Relaxed crystal structures

KAuTe2 (P2/c), relaxed in HSEsol:
{"group": "P2/c", "cell": {"a": 4.541, "b": 5.744, "c": 12.318, "beta": 112.29}, "sites": [["K", "2f", 0.5, 0.6201, 0.25], ["Au", "2a", 0, 0, 0], ["Te", "4g", 0.7328, 0.1173, 0.1439]]}

KAuTe2 (C2/m), relaxed in HSEsol:
{"group": "C2/m", "cell": {"a": 11.737, "b": 4.105, "c": 9.422, "beta": 139.98}, "sites": [["K", "2d", 0, 0.5, 0.5], ["Au", "2a", 0, 0, 0], ["Te", "4i", 0.3579, 0, 0.7237]]}
